Relaxed structures from a DFT study of a neutral C atom on N's site in clean InN(10-10)

They can include metastable forms and reference structures, such as a clean host or a free molecule. Learned potentials proposed many of the starting structures, and made any amorphous part.

A slab (CH16In80N79, net moment 1 μB), relaxed in r2SCAN+rVV10 with the first 48 atoms held:
176
Lattice="14.1508 0 0 0 11.4112 0 0 0 27.5" pbc="T T F"
H 0 5.147 6
H 3.538 5.147 6
H 7.075 5.147 6
H 10.613 5.147 6
H 0 10.852 6
H 3.538 10.852 6
H 7.075 10.852 6
H 10.613 10.852 6
H 0 2.487 6.701
H 3.538 2.487 6.701
H 7.075 2.487 6.701
H 10.613 2.487 6.701
H 0 8.193 6.701
H 3.538 8.193 6.701
H 7.075 8.193 6.701
H 10.613 8.193 6.701
In 0 0 7.658
In 3.538 0 7.658
In 7.075 0 7.658
In 10.613 0 7.658
N 0 2.165 7.658
N 3.538 2.165 7.658
N 7.075 2.165 7.658
N 10.613 2.165 7.658
In 0 5.706 7.658
In 3.538 5.706 7.658
In 7.075 5.706 7.658
In 10.613 5.706 7.658
N 0 7.87 7.658
N 3.538 7.87 7.658
N 7.075 7.87 7.658
N 10.613 7.87 7.658
In 1.769 2.853 8.68
In 5.307 2.853 8.68
In 8.844 2.853 8.68
In 12.382 2.853 8.68
N 1.769 5.018 8.68
N 5.307 5.018 8.68
N 8.844 5.018 8.68
N 12.382 5.018 8.68
In 1.769 8.558 8.68
In 5.307 8.558 8.68
In 8.844 8.558 8.68
In 12.382 8.558 8.68
N 1.769 10.723 8.68
N 5.307 10.723 8.68
N 8.844 10.723 8.68
N 12.382 10.723 8.68
N 1.77 2.14 10.703
N 5.307 2.14 10.703
N 8.843 2.14 10.703
N 12.382 2.141 10.703
In 1.77 5.671 10.721
In 5.307 5.671 10.721
In 8.843 5.671 10.721
In 12.382 5.671 10.721
N 1.77 7.845 10.702
N 5.307 7.845 10.702
N 8.843 7.845 10.702
N 12.382 7.845 10.702
In 1.769 11.377 10.72
In 5.307 11.377 10.72
In 8.844 11.377 10.72
In 12.382 11.378 10.72
In 0.001 2.831 11.737
In 3.538 2.831 11.738
In 7.075 2.831 11.738
In 10.612 2.831 11.737
In 0 8.536 11.735
In 3.538 8.536 11.737
In 7.075 8.536 11.737
In 10.613 8.536 11.735
N 0.001 4.994 11.755
N 3.539 4.994 11.758
N 7.074 4.994 11.758
N 10.612 4.994 11.755
N 0 10.699 11.753
N 3.538 10.699 11.754
N 7.075 10.699 11.754
N 10.613 10.699 11.753
N 0.002 2.139 13.779
N 3.539 2.139 13.779
N 7.074 2.139 13.779
N 10.611 2.139 13.779
In 0.003 5.677 13.796
In 3.54 5.677 13.8
In 7.073 5.677 13.8
In 10.61 5.677 13.796
N 0.001 7.843 13.776
N 3.539 7.844 13.779
N 7.075 7.844 13.779
N 10.613 7.843 13.776
In 0 11.383 13.793
In 3.538 11.383 13.795
In 7.075 11.383 13.794
In 10.613 11.383 13.793
In 1.771 2.832 14.796
In 5.307 2.833 14.798
In 8.842 2.832 14.796
In 12.382 2.832 14.792
N 1.772 4.994 14.822
N 5.307 4.995 14.831
N 8.842 4.994 14.822
N 12.382 4.993 14.812
In 1.768 8.538 14.792
In 5.307 8.537 14.796
In 8.845 8.538 14.792
In 12.382 8.538 14.79
N 1.768 10.7 14.814
N 5.307 10.699 14.815
N 8.845 10.7 14.814
N 12.382 10.7 14.814
N 1.774 2.139 16.846
N 5.307 2.136 16.845
N 8.839 2.139 16.845
N 12.382 2.134 16.839
N 1.766 7.836 16.838
N 5.307 7.837 16.844
N 8.847 7.836 16.838
N 12.382 7.841 16.837
In 1.77 5.667 16.879
In 5.306 5.669 16.89
In 8.843 5.667 16.879
In 12.382 5.671 16.866
In 1.767 11.38 16.868
In 5.307 11.377 16.87
In 8.846 11.38 16.868
In 12.382 11.376 16.871
In -0.001 2.848 17.82
In 3.544 2.848 17.836
In 7.069 2.848 17.836
In 10.614 2.847 17.82
In 3.533 8.549 17.815
In 7.08 8.549 17.815
In -0.001 8.554 17.817
In 10.614 8.554 17.817
N 3.537 5.005 17.913
N 7.076 5.005 17.913
N 10.617 5.001 17.883
N 14.147 5.002 17.883
N 0.001 10.708 17.884
N 3.535 10.7 17.872
N 7.078 10.701 17.872
N 10.613 10.708 17.884
N 3.532 2.096 19.907
N 7.081 2.096 19.907
N 10.615 2.122 19.906
N 14.149 2.122 19.906
N 3.522 7.842 19.909
N 7.091 7.842 19.909
N 10.619 7.826 19.904
N 14.145 7.826 19.904
In 3.487 5.684 20.034
In 7.126 5.684 20.034
In 10.633 5.672 20.001
In 14.131 5.672 20.001
In 3.522 11.359 19.986
In 7.091 11.359 19.986
In 10.616 11.383 20.002
In 14.147 11.383 20.002
In 1.772 2.998 20.67
In 8.841 2.998 20.67
In 12.382 3.001 20.676
In 1.753 8.717 20.676
In 5.306 8.714 20.653
In 8.861 8.717 20.676
In 12.382 8.714 20.671
In 5.307 2.863 20.787
C 5.307 4.976 20.942
N 5.307 10.739 20.922
N 12.382 10.734 20.945
N 1.725 5.016 20.958
N 8.888 5.017 20.958
N 12.382 5.02 20.959
N 1.761 10.736 20.952
N 8.853 10.736 20.952

A slab (CH16In80N79, net moment 1 μB), relaxed in r2SCAN+rVV10 with the first 48 atoms held:
176
Lattice="14.1508 0 0 0 11.4112 0 0 0 27.5" pbc="T T F"
H 0 5.147 6
H 3.538 5.147 6
H 7.075 5.147 6
H 10.613 5.147 6
H 0 10.852 6
H 3.538 10.852 6
H 7.075 10.852 6
H 10.613 10.852 6
H 0 2.487 6.701
H 3.538 2.487 6.701
H 7.075 2.487 6.701
H 10.613 2.487 6.701
H 0 8.193 6.701
H 3.538 8.193 6.701
H 7.075 8.193 6.701
H 10.613 8.193 6.701
In 0 0 7.658
In 3.538 0 7.658
In 7.075 0 7.658
In 10.613 0 7.658
N 0 2.165 7.658
N 3.538 2.165 7.658
N 7.075 2.165 7.658
N 10.613 2.165 7.658
In 0 5.706 7.658
In 3.538 5.706 7.658
In 7.075 5.706 7.658
In 10.613 5.706 7.658
N 0 7.87 7.658
N 3.538 7.87 7.658
N 7.075 7.87 7.658
N 10.613 7.87 7.658
In 1.769 2.853 8.68
In 5.307 2.853 8.68
In 8.844 2.853 8.68
In 12.382 2.853 8.68
N 1.769 5.018 8.68
N 5.307 5.018 8.68
N 8.844 5.018 8.68
N 12.382 5.018 8.68
In 1.769 8.558 8.68
In 5.307 8.558 8.68
In 8.844 8.558 8.68
In 12.382 8.558 8.68
N 1.769 10.723 8.68
N 5.307 10.723 8.68
N 8.844 10.723 8.68
N 12.382 10.723 8.68
N 1.769 2.14 10.702
N 5.307 2.14 10.702
N 8.845 2.14 10.702
N 12.382 2.14 10.702
In 1.769 5.671 10.72
In 5.306 5.671 10.72
In 8.844 5.671 10.72
In 12.382 5.671 10.72
N 1.769 7.846 10.702
N 5.306 7.846 10.702
N 8.844 7.846 10.702
N 12.382 7.846 10.702
In 1.769 11.377 10.721
In 5.306 11.377 10.721
In 8.844 11.377 10.721
In 12.383 11.377 10.721
In 0 2.83 11.738
In 3.538 2.829 11.737
In 7.075 2.83 11.738
In 10.613 2.83 11.739
In 0 8.537 11.737
In 3.537 8.536 11.738
In 7.075 8.537 11.737
In 10.613 8.537 11.736
N 0 4.994 11.755
N 3.537 4.993 11.754
N 7.075 4.993 11.753
N 10.613 4.993 11.753
N 0 10.7 11.757
N 3.538 10.699 11.756
N 7.075 10.699 11.756
N 10.613 10.7 11.756
N 0 2.139 13.778
N 3.537 2.137 13.776
N 7.074 2.138 13.778
N 10.614 2.139 13.781
In 0 5.677 13.795
In 3.537 5.676 13.794
In 7.075 5.676 13.794
In 10.614 5.677 13.793
N 0 7.844 13.778
N 3.537 7.843 13.779
N 7.075 7.843 13.777
N 10.613 7.843 13.777
In 0.002 11.384 13.799
In 3.537 11.382 13.798
In 7.074 11.383 13.798
In 10.614 11.384 13.797
In 1.771 2.83 14.798
In 5.304 2.828 14.798
In 8.842 2.83 14.795
In 12.385 2.832 14.797
N 1.769 4.993 14.816
N 5.306 4.991 14.813
N 8.844 4.993 14.813
N 12.382 4.994 14.816
In 1.769 8.538 14.795
In 5.306 8.537 14.793
In 8.845 8.539 14.79
In 12.382 8.539 14.792
N 1.769 10.699 14.822
N 5.306 10.698 14.821
N 8.844 10.7 14.818
N 12.383 10.701 14.82
N 1.771 2.136 16.837
N 5.302 2.134 16.839
N 8.843 2.136 16.844
N 12.385 2.139 16.846
N 1.764 7.835 16.842
N 5.31 7.832 16.84
N 8.845 7.839 16.838
N 12.381 7.84 16.838
In 1.766 5.663 16.872
In 5.303 5.66 16.867
In 8.847 5.668 16.866
In 12.381 5.669 16.871
In 1.774 11.379 16.881
In 5.301 11.377 16.88
In 8.845 11.378 16.874
In 12.384 11.381 16.876
In 0.008 2.836 17.84
In 7.068 2.829 17.834
In 10.614 2.848 17.822
In 3.537 8.537 17.818
In 7.077 8.558 17.813
In 10.614 8.556 17.817
In 14.148 8.563 17.817
In 3.535 2.816 17.878
N 3.537 4.994 17.884
N 7.076 4.986 17.871
N 10.611 5.003 17.887
N 14.148 4.994 17.883
N 0.001 10.716 17.894
N 3.538 10.688 17.895
N 7.076 10.711 17.891
N 10.614 10.709 17.888
N 7.111 2.122 19.93
N 10.614 2.119 19.909
N 14.127 2.131 19.933
N 3.541 7.79 19.904
N 7.089 7.811 19.895
N 10.614 7.831 19.905
N 14.131 7.823 19.896
C 3.524 2.123 19.998
In 3.515 5.635 19.992
In 7.1 5.661 19.966
In 10.611 5.681 20.003
In 14.124 5.673 19.99
In 3.54 11.347 20.031
In 0.007 11.386 20.019
In 7.078 11.373 20.014
In 10.614 11.379 20.007
In 5.326 2.924 20.747
In 8.865 3.011 20.685
In 12.368 3.01 20.683
In 1.765 8.657 20.666
In 5.311 8.667 20.66
In 8.845 8.705 20.672
In 12.379 8.717 20.674
In 1.747 2.995 20.751
N 1.733 5.046 20.949
N 5.326 4.989 20.891
N 1.761 10.675 20.938
N 5.319 10.68 20.94
N 8.849 10.724 20.95
N 8.846 5.034 20.955
N 12.368 5.032 20.957
N 12.382 10.736 20.951

A slab (CH16In80N79, net moment 1 μB), relaxed in r2SCAN+rVV10 with the first 48 atoms held:
176
Lattice="14.1508 0 0 0 11.4112 0 0 0 27.5" pbc="T T F"
H 0 5.147 6
H 3.538 5.147 6
H 7.075 5.147 6
H 10.613 5.147 6
H 0 10.852 6
H 3.538 10.852 6
H 7.075 10.852 6
H 10.613 10.852 6
H 0 2.487 6.701
H 3.538 2.487 6.701
H 7.075 2.487 6.701
H 10.613 2.487 6.701
H 0 8.193 6.701
H 3.538 8.193 6.701
H 7.075 8.193 6.701
H 10.613 8.193 6.701
In 0 0 7.658
In 3.538 0 7.658
In 7.075 0 7.658
In 10.613 0 7.658
N 0 2.165 7.658
N 3.538 2.165 7.658
N 7.075 2.165 7.658
N 10.613 2.165 7.658
In 0 5.706 7.658
In 3.538 5.706 7.658
In 7.075 5.706 7.658
In 10.613 5.706 7.658
N 0 7.87 7.658
N 3.538 7.87 7.658
N 7.075 7.87 7.658
N 10.613 7.87 7.658
In 1.769 2.853 8.68
In 5.307 2.853 8.68
In 8.844 2.853 8.68
In 12.382 2.853 8.68
N 1.769 5.018 8.68
N 5.307 5.018 8.68
N 8.844 5.018 8.68
N 12.382 5.018 8.68
In 1.769 8.558 8.68
In 5.307 8.558 8.68
In 8.844 8.558 8.68
In 12.382 8.558 8.68
N 1.769 10.723 8.68
N 5.307 10.723 8.68
N 8.844 10.723 8.68
N 12.382 10.723 8.68
N 1.77 2.14 10.703
N 5.305 2.14 10.703
N 8.843 2.14 10.702
N 12.383 2.141 10.702
In 1.771 5.671 10.723
In 5.304 5.671 10.723
In 8.843 5.672 10.72
In 12.384 5.672 10.72
N 1.769 7.845 10.702
N 5.306 7.845 10.702
N 8.844 7.846 10.701
N 12.382 7.845 10.701
In 1.77 11.377 10.721
In 5.305 11.377 10.721
In 8.844 11.378 10.72
In 12.383 11.378 10.72
In 0.001 2.83 11.737
In 3.537 2.831 11.741
In 7.074 2.83 11.737
In 10.613 2.83 11.734
In 0 8.536 11.736
In 3.537 8.534 11.74
In 7.075 8.536 11.735
In 10.613 8.537 11.734
N 0.002 4.994 11.757
N 3.537 4.995 11.766
N 7.074 4.993 11.755
N 10.614 4.993 11.75
N 0 10.7 11.754
N 3.537 10.698 11.755
N 7.075 10.7 11.754
N 10.613 10.7 11.753
N 0 2.14 13.778
N 3.537 2.142 13.783
N 7.075 2.14 13.777
N 10.613 2.138 13.773
In 3.538 5.67 13.815
In 7.078 5.676 13.796
In 10.614 5.679 13.788
In 14.149 5.676 13.799
N 3.537 7.836 13.78
N 7.079 7.842 13.775
N 10.613 7.845 13.775
N 14.147 7.841 13.775
In 0.001 11.385 13.795
In 3.537 11.385 13.796
In 7.074 11.385 13.794
In 10.613 11.383 13.793
In 1.767 2.828 14.805
In 5.308 2.828 14.804
In 8.846 2.832 14.789
In 12.38 2.832 14.79
N 1.761 4.995 14.836
N 5.316 4.994 14.83
N 8.849 4.994 14.813
N 12.378 4.994 14.815
In 1.766 8.535 14.789
In 5.308 8.535 14.788
In 8.845 8.54 14.791
In 12.381 8.54 14.791
N 1.768 10.695 14.809
N 5.306 10.695 14.808
N 8.844 10.701 14.815
N 12.382 10.701 14.816
N 1.755 2.094 16.837
N 5.317 2.094 16.837
N 8.849 2.135 16.836
N 12.376 2.136 16.838
N 8.851 7.843 16.839
N 12.374 7.843 16.84
N 1.748 7.862 16.84
N 5.325 7.861 16.838
In 1.739 5.685 16.903
In 5.333 5.683 16.897
In 8.862 5.674 16.866
In 12.364 5.674 16.869
In 1.765 11.347 16.872
In 5.308 11.347 16.871
In 8.846 11.379 16.87
In 12.378 11.379 16.871
In -0.001 2.845 17.807
In 3.536 2.812 17.811
In 7.074 2.845 17.804
In 10.612 2.85 17.82
In 3.537 8.527 17.818
In 7.088 8.561 17.821
In 10.612 8.56 17.824
In 14.136 8.561 17.823
C 3.539 4.984 17.892
N 7.113 4.998 17.887
N 10.612 5.002 17.901
N 14.111 4.998 17.892
N 3.537 10.686 17.89
N 7.085 10.71 17.892
N 10.612 10.712 17.89
N 14.14 10.71 17.894
N 3.533 2.084 19.922
N 7.08 2.128 19.903
N 10.611 2.125 19.912
N 14.142 2.129 19.905
N 7.079 7.827 19.913
N 10.611 7.829 19.914
N 14.143 7.827 19.915
N 3.534 7.855 19.937
In 3.527 5.713 20.049
In 7.096 5.676 19.986
In 10.61 5.676 20.017
In 14.125 5.675 19.995
In 3.535 11.352 20.008
In 7.08 11.385 20.004
In 10.611 11.383 20.008
In 14.142 11.386 20.006
In 1.773 2.986 20.642
In 5.296 2.982 20.635
In 8.845 3.01 20.674
In 12.377 3.01 20.675
In 1.75 8.725 20.678
In 5.319 8.724 20.675
In 8.845 8.716 20.679
In 12.376 8.716 20.68
N 1.756 5.018 20.93
N 5.309 5.017 20.911
N 8.842 5.03 20.967
N 12.376 5.029 20.97
N 1.757 10.742 20.956
N 5.314 10.742 20.953
N 8.844 10.737 20.951
N 12.378 10.737 20.952

A slab (CH16In80N79, net moment 1 μB), relaxed in r2SCAN+rVV10 with the first 48 atoms held:
176
Lattice="14.1508 0 0 0 11.4112 0 0 0 27.5" pbc="T T F"
H 0 5.147 6
H 3.538 5.147 6
H 7.075 5.147 6
H 10.613 5.147 6
H 0 10.852 6
H 3.538 10.852 6
H 7.075 10.852 6
H 10.613 10.852 6
H 0 2.487 6.701
H 3.538 2.487 6.701
H 7.075 2.487 6.701
H 10.613 2.487 6.701
H 0 8.193 6.701
H 3.538 8.193 6.701
H 7.075 8.193 6.701
H 10.613 8.193 6.701
In 0 0 7.658
In 3.538 0 7.658
In 7.075 0 7.658
In 10.613 0 7.658
N 0 2.165 7.658
N 3.538 2.165 7.658
N 7.075 2.165 7.658
N 10.613 2.165 7.658
In 0 5.706 7.658
In 3.538 5.706 7.658
In 7.075 5.706 7.658
In 10.613 5.706 7.658
N 0 7.87 7.658
N 3.538 7.87 7.658
N 7.075 7.87 7.658
N 10.613 7.87 7.658
In 1.769 2.853 8.68
In 5.307 2.853 8.68
In 8.844 2.853 8.68
In 12.382 2.853 8.68
N 1.769 5.018 8.68
N 5.307 5.018 8.68
N 8.844 5.018 8.68
N 12.382 5.018 8.68
In 1.769 8.558 8.68
In 5.307 8.558 8.68
In 8.844 8.558 8.68
In 12.382 8.558 8.68
N 1.769 10.723 8.68
N 5.307 10.723 8.68
N 8.844 10.723 8.68
N 12.382 10.723 8.68
N 1.764 2.138 10.698
N 5.307 2.139 10.699
N 8.85 2.138 10.698
N 12.382 2.141 10.704
In 1.767 5.672 10.72
In 5.307 5.671 10.721
In 8.846 5.672 10.72
In 12.382 5.67 10.722
N 1.768 7.846 10.703
N 5.307 7.846 10.703
N 8.845 7.846 10.703
N 12.382 7.845 10.703
In 1.769 11.376 10.722
In 5.307 11.376 10.722
In 8.844 11.376 10.722
In 12.382 11.378 10.722
In 0 2.829 11.741
In 3.534 2.83 11.728
In 7.079 2.83 11.728
In 10.613 2.829 11.741
In 0 8.536 11.739
In 3.538 8.535 11.738
In 7.075 8.535 11.738
In 10.613 8.536 11.739
N 0 4.993 11.757
N 3.536 4.995 11.752
N 7.077 4.995 11.752
N 10.613 4.993 11.757
N 0 10.699 11.758
N 3.538 10.697 11.758
N 7.075 10.697 11.758
N 10.613 10.699 11.758
N 0 2.139 13.783
N 3.529 2.138 13.757
N 7.084 2.138 13.757
N 10.613 2.139 13.783
In 0 5.673 13.798
In 3.535 5.671 13.795
In 7.078 5.671 13.795
In 10.613 5.673 13.798
N 0 7.841 13.781
N 3.534 7.84 13.78
N 7.079 7.84 13.78
N 10.613 7.841 13.781
In 0 11.384 13.799
In 3.54 11.385 13.8
In 7.073 11.386 13.8
In 10.613 11.384 13.799
In 1.775 2.822 14.804
In 5.306 2.819 14.795
In 8.838 2.823 14.804
In 12.382 2.829 14.802
N 1.768 4.988 14.822
N 5.307 5.001 14.813
N 8.846 4.988 14.822
N 12.382 4.992 14.822
In 1.768 8.538 14.796
In 5.306 8.516 14.799
In 8.845 8.539 14.796
In 12.382 8.537 14.795
N 1.77 10.7 14.823
N 5.307 10.683 14.824
N 8.843 10.7 14.823
N 12.382 10.699 14.822
N 1.763 7.835 16.844
N 5.307 7.815 16.849
N 8.85 7.835 16.844
N 12.382 7.84 16.843
N 1.733 2.13 16.856
N 8.88 2.131 16.856
N 12.382 2.131 16.85
C 5.307 2.164 16.867
In 5.307 5.632 16.885
In 1.762 5.663 16.876
In 8.852 5.663 16.876
In 12.382 5.671 16.876
In 5.306 11.343 16.89
In 1.764 11.375 16.88
In 8.849 11.376 16.88
In 12.382 11.375 16.879
In 3.508 2.821 17.849
In 7.105 2.822 17.848
In 10.627 2.848 17.842
In 14.137 2.848 17.842
In 3.536 8.53 17.824
In 7.077 8.53 17.824
In 10.616 8.552 17.826
In 14.148 8.552 17.826
N 3.522 4.995 17.907
N 7.092 4.996 17.907
N 10.619 5.003 17.898
N 14.146 5.003 17.898
N 3.528 10.689 17.901
N 7.085 10.689 17.901
N 10.615 10.704 17.898
N 14.148 10.704 17.898
N 10.617 2.121 19.933
N 14.147 2.12 19.933
N 3.538 7.817 19.918
N 7.075 7.817 19.918
N 10.619 7.824 19.914
N 14.145 7.823 19.914
N 3.502 2.114 19.965
N 7.111 2.114 19.964
In 3.532 5.664 20.023
In 7.082 5.664 20.023
In 10.62 5.672 20.012
In 14.144 5.672 20.012
In -0.001 11.377 20.016
In 3.527 11.374 20.021
In 7.086 11.375 20.02
In 10.614 11.377 20.016
In 1.752 3.007 20.723
In 5.307 2.964 20.66
In 8.861 3.007 20.723
In 12.382 3.001 20.701
In 1.765 8.697 20.677
In 5.307 8.71 20.668
In 8.848 8.697 20.677
In 12.382 8.711 20.682
N 5.307 4.992 20.922
N 5.306 10.729 20.943
N 1.759 5.035 20.963
N 8.854 5.035 20.963
N 12.382 5.024 20.963
N 1.763 10.715 20.958
N 8.85 10.716 20.958
N 12.382 10.731 20.959

A slab (CH16In80N79, net moment 1 μB), relaxed in r2SCAN+rVV10 with the first 48 atoms held:
176
Lattice="14.1508 0 0 0 11.4112 0 0 0 27.5" pbc="T T F"
H 0 5.147 6
H 3.538 5.147 6
H 7.075 5.147 6
H 10.613 5.147 6
H 0 10.852 6
H 3.538 10.852 6
H 7.075 10.852 6
H 10.613 10.852 6
H 0 2.487 6.701
H 3.538 2.487 6.701
H 7.075 2.487 6.701
H 10.613 2.487 6.701
H 0 8.193 6.701
H 3.538 8.193 6.701
H 7.075 8.193 6.701
H 10.613 8.193 6.701
In 0 0 7.658
In 3.538 0 7.658
In 7.075 0 7.658
In 10.613 0 7.658
N 0 2.165 7.658
N 3.538 2.165 7.658
N 7.075 2.165 7.658
N 10.613 2.165 7.658
In 0 5.706 7.658
In 3.538 5.706 7.658
In 7.075 5.706 7.658
In 10.613 5.706 7.658
N 0 7.87 7.658
N 3.538 7.87 7.658
N 7.075 7.87 7.658
N 10.613 7.87 7.658
In 1.769 2.853 8.68
In 5.307 2.853 8.68
In 8.844 2.853 8.68
In 12.382 2.853 8.68
N 1.769 5.018 8.68
N 5.307 5.018 8.68
N 8.844 5.018 8.68
N 12.382 5.018 8.68
In 1.769 8.558 8.68
In 5.307 8.558 8.68
In 8.844 8.558 8.68
In 12.382 8.558 8.68
N 1.769 10.723 8.68
N 5.307 10.723 8.68
N 8.844 10.723 8.68
N 12.382 10.723 8.68
N 1.762 2.137 10.688
N 5.314 2.137 10.688
N 8.846 2.136 10.701
N 12.381 2.136 10.701
In 1.763 5.674 10.718
In 5.313 5.674 10.718
In 8.845 5.663 10.723
In 12.381 5.663 10.723
N 8.844 7.839 10.702
N 12.382 7.839 10.702
N 1.768 7.851 10.705
N 5.307 7.852 10.705
In 1.771 11.379 10.726
In 5.305 11.379 10.726
In 8.844 11.374 10.723
In 12.382 11.374 10.723
In 0.002 2.815 11.743
In 3.538 2.845 11.728
In 7.074 2.815 11.743
In 10.613 2.819 11.742
N 3.538 5.019 11.737
In 7.079 8.531 11.742
In 10.613 8.527 11.739
In 14.148 8.53 11.742
N 0 4.982 11.755
N 7.076 4.982 11.756
N 10.613 4.983 11.758
In 3.538 8.517 11.752
N 0.001 10.693 11.758
N 3.538 10.697 11.779
N 7.074 10.693 11.758
N 10.613 10.69 11.757
N 7.12 2.116 13.784
N 10.613 2.118 13.781
N 14.106 2.115 13.783
C 3.539 2.152 13.776
In 3.538 5.633 13.8
In 7.082 5.652 13.798
In 10.613 5.663 13.8
In 14.145 5.651 13.798
N 3.538 7.812 13.79
N 7.08 7.82 13.78
N 10.613 7.828 13.78
N 14.146 7.819 13.78
In 3.537 11.33 13.847
In 7.081 11.363 13.804
In 10.613 11.364 13.802
In 14.144 11.363 13.804
In 1.729 2.782 14.804
In 5.346 2.784 14.803
In 8.862 2.814 14.812
In 12.364 2.814 14.812
N 1.76 4.963 14.827
N 5.317 4.965 14.828
N 8.849 4.977 14.827
N 12.378 4.977 14.827
In 1.763 8.493 14.806
In 5.312 8.494 14.806
In 8.846 8.516 14.803
In 12.38 8.515 14.803
N 1.752 10.654 14.837
N 5.322 10.655 14.836
N 8.848 10.675 14.828
N 12.378 10.675 14.828
N 1.747 2.106 16.871
N 5.33 2.107 16.871
N 8.852 2.109 16.859
N 12.375 2.109 16.859
In 1.767 5.632 16.888
In 5.309 5.633 16.888
In 8.847 5.646 16.885
In 12.38 5.646 16.884
N 1.767 7.803 16.855
N 5.309 7.804 16.855
N 8.847 7.816 16.851
N 12.38 7.815 16.851
In 1.761 11.349 16.891
In 5.314 11.349 16.89
In 12.38 11.35 16.884
In 8.846 11.35 16.884
In 3.538 2.81 17.815
In 7.09 2.821 17.848
In 10.613 2.822 17.848
In 14.137 2.821 17.848
In 3.538 8.523 17.827
In 7.078 8.524 17.833
In 10.613 8.53 17.834
In 14.149 8.524 17.833
N 3.538 4.966 17.895
N 7.082 4.976 17.902
N 10.613 4.976 17.901
N 14.145 4.975 17.901
N 3.538 10.677 17.891
N 7.081 10.677 17.903
N 10.613 10.683 17.903
N 14.145 10.677 17.903
N 3.538 2.09 19.912
N 7.083 2.092 19.936
N 10.613 2.094 19.936
N 14.144 2.091 19.936
N -0.001 7.797 19.922
N 3.538 7.796 19.915
N 7.077 7.797 19.922
N 10.613 7.799 19.921
In -0.001 5.644 20.021
In 3.538 5.641 20.014
In 7.077 5.644 20.021
In 10.613 5.646 20.019
In 3.538 11.349 20.013
In 7.079 11.349 20.023
In 14.148 11.349 20.023
In 10.613 11.351 20.024
In 1.771 2.971 20.679
In 5.305 2.971 20.679
In 8.846 2.976 20.704
In 12.38 2.976 20.704
In 1.77 8.679 20.68
In 5.306 8.679 20.68
In 8.845 8.679 20.687
In 12.382 8.679 20.687
N 1.77 4.993 20.951
N 5.306 4.993 20.951
N 8.846 5 20.962
N 12.381 5 20.961
N 1.77 10.7 20.951
N 5.306 10.7 20.952
N 8.846 10.7 20.963
N 12.381 10.7 20.963
